Relaxed structures: Fm-3m Rh2P(110) on Fm-3m NaCl(110)

1 cell of Rh2P(110) on 1 of NaCl(110), with [1-10] along [1-10]; the film is strained by +1.0% and +1.0% in the plane and −0.8% along its normal. The learned potential PET-MAD placed the film on the substrate, for up to three pairs of terminations. DFT then relaxed up to 6 Å on each side of the interface, with the rest of the substrate held and the rest of the film rigid, and the same atoms of each slab alone.

The interface (10 Cl, 10 Na, 6 P and 12 Rh atoms), relaxed in r2SCAN+rVV10:
38
Lattice="3.9255 0 0 0 5.5514 0 0 0 43.2" pbc="T T F"
Cl 1.968 0 6.794
Na 1.958 2.779 6.994
Na 0.006 0.002 8.713
Cl 3.924 2.776 8.807
Cl 1.964 0 10.733
Na 1.959 2.776 10.781
Na 0 0 12.715
Cl 0 2.776 12.715
Cl 1.963 0 14.678
Na 1.963 2.776 14.678
Na 0 0 16.641
Cl 0 2.776 16.641
Cl 1.963 0 18.604
Na 1.963 2.776 18.604
Na 0.008 0.036 20.529
Cl 0.017 2.814 20.579
Cl 1.977 0.091 22.472
Na 2.008 2.87 22.583
Na 0.006 0.128 24.313
Cl 0.077 2.936 24.508
Rh 0.298 3.987 26.899
Rh 0.295 1.209 27.036
P 2.248 5.431 27.027
Rh 2.255 1.315 28.913
P 0.292 2.693 28.852
Rh 2.251 4.074 28.885
Rh 0.293 1.311 30.807
Rh 0.291 4.08 30.8
P 2.256 5.471 30.808
Rh 2.255 1.303 32.731
P 0.293 2.692 32.721
Rh 2.256 4.077 32.73
Rh 0.294 1.293 34.623
Rh 0.293 4.089 34.622
P 2.257 5.467 34.673
Rh 2.256 1.314 36.515
P 0.295 2.692 36.488
Rh 2.258 4.066 36.514

The strained slab of Fm-3m Rh2P(110) alone (6 P and 12 Rh atoms), relaxed in r2SCAN+rVV10:
18
Lattice="3.9255 0 0 0 5.5514 0 0 0 23.04" pbc="T T F"
Rh 0.329 1.351 6.753
Rh 0.329 4.137 6.753
P 2.291 5.52 6.769
Rh 2.291 1.362 8.649
P 0.329 2.744 8.607
Rh 2.291 4.126 8.649
Rh 0.328 1.359 10.554
Rh 0.328 4.128 10.554
P 2.291 5.519 10.557
Rh 2.29 1.356 12.48
P 0.328 2.744 12.471
Rh 2.291 4.13 12.48
Rh 0.329 1.346 14.372
Rh 0.329 4.142 14.371
P 2.292 5.52 14.422
P 0.33 2.745 16.237
Rh 2.292 1.367 16.264
Rh 2.293 4.118 16.263
